Relaxed crystal structures

KBa2SiO4F (I4/mcm), relaxed in r2SCAN:
{"group": "I4/mcm", "cell": {"a": 7.474, "c": 10.717}, "sites": [["K", "4a", 0, 0, 0.25], ["Ba", "8h", 0.1816, 0.6816, 0], ["Si", "4b", 0, 0.5, 0.25], ["F", "4c", 0, 0, 0], ["O", "16l", 0.123, 0.623, 0.344]]}

RbBa2SiO4F (I4/mcm), relaxed in r2SCAN:
{"group": "I4/mcm", "cell": {"a": 7.507, "c": 10.831}, "sites": [["Rb", "4a", 0, 0, 0.25], ["Ba", "8h", 0.1814, 0.6814, 0], ["Si", "4b", 0, 0.5, 0.25], ["F", "4c", 0, 0, 0], ["O", "16l", 0.1218, 0.6218, 0.3443]]}

CsBa2SiO4F (I4/mcm), relaxed in r2SCAN:
{"group": "I4/mcm", "cell": {"a": 7.585, "c": 10.995}, "sites": [["Cs", "4a", 0, 0, 0.25], ["Ba", "8h", 0.1808, 0.6808, 0], ["Si", "4b", 0, 0.5, 0.25], ["F", "4c", 0, 0, 0], ["O", "16l", 0.1196, 0.6196, 0.3448]]}

Ba3AlO4F (I4/mcm), relaxed in r2SCAN:
{"group": "I4/mcm", "cell": {"a": 7.223, "c": 11.537}, "sites": [["Ba", "4a", 0, 0, 0.25], ["Ba", "8h", 0.1697, 0.6697, 0], ["Al", "4b", 0, 0.5, 0.25], ["F", "4c", 0, 0, 0], ["O", "16l", 0.136, 0.636, 0.3471]]}

RbBa2TiO4F (I4/mcm), relaxed in r2SCAN:
{"group": "I4/mcm", "cell": {"a": 7.517, "c": 11.508}, "sites": [["Rb", "4a", 0, 0, 0.25], ["Ba", "8h", 0.1773, 0.6773, 0], ["Ti", "4b", 0, 0.5, 0.25], ["F", "4c", 0, 0, 0], ["O", "16l", 0.1312, 0.6312, 0.3522]]}

RbBa2GeO4F (I4/mcm), relaxed in r2SCAN:
{"group": "I4/mcm", "cell": {"a": 7.518, "c": 11.26}, "sites": [["Rb", "4a", 0, 0, 0.25], ["Ba", "8h", 0.1798, 0.6798, 0], ["Ge", "4b", 0, 0.5, 0.25], ["F", "4c", 0, 0, 0], ["O", "16l", 0.1283, 0.6283, 0.3511]]}

CsBa2GeO4F (I4/mcm), relaxed in r2SCAN:
{"group": "I4/mcm", "cell": {"a": 7.593, "c": 11.372}, "sites": [["Cs", "4a", 0, 0, 0.25], ["Ba", "8h", 0.1799, 0.6799, 0], ["Ge", "4b", 0, 0.5, 0.25], ["F", "4c", 0, 0, 0], ["O", "16l", 0.1259, 0.6259, 0.3521]]}

RbBa2HfO4F (I4/mcm), relaxed in r2SCAN:
{"group": "I4/mcm", "cell": {"a": 7.526, "c": 12.1}, "sites": [["Rb", "4a", 0, 0, 0.25], ["Ba", "8h", 0.1783, 0.6783, 0], ["Hf", "4b", 0, 0.5, 0.25], ["F", "4c", 0, 0, 0], ["O", "16l", 0.1384, 0.6384, 0.3566]]}

Ba3BO4F (I4/mcm), relaxed in r2SCAN:
{"group": "I4/mcm", "cell": {"a": 7.195, "c": 10.591}, "sites": [["Ba", "4a", 0, 0, 0.25], ["Ba", "8h", 0.1698, 0.6698, 0], ["B", "4b", 0, 0.5, 0.25], ["F", "4c", 0, 0, 0], ["O", "16l", 0.1206, 0.6206, 0.3353]]}

NaBa2SiO4F (I4/mcm), relaxed in r2SCAN:
{"group": "I4/mcm", "cell": {"a": 7.455, "c": 10.545}, "sites": [["Na", "4a", 0, 0, 0.25], ["Ba", "8h", 0.182, 0.682, 0], ["Si", "4b", 0, 0.5, 0.25], ["F", "4c", 0, 0, 0], ["O", "16l", 0.1243, 0.6243, 0.3437]]}

RbBa2SiO4F (I4/mcm), relaxed in HSEsol:
{"group": "I4/mcm", "cell": {"a": 7.417, "c": 10.738}, "sites": [["Rb", "4a", 0, 0, 0.25], ["Ba", "8h", 0.1807, 0.6807, 0], ["Si", "4b", 0, 0.5, 0.25], ["F", "4c", 0, 0, 0], ["O", "16l", 0.1224, 0.6224, 0.345]]}
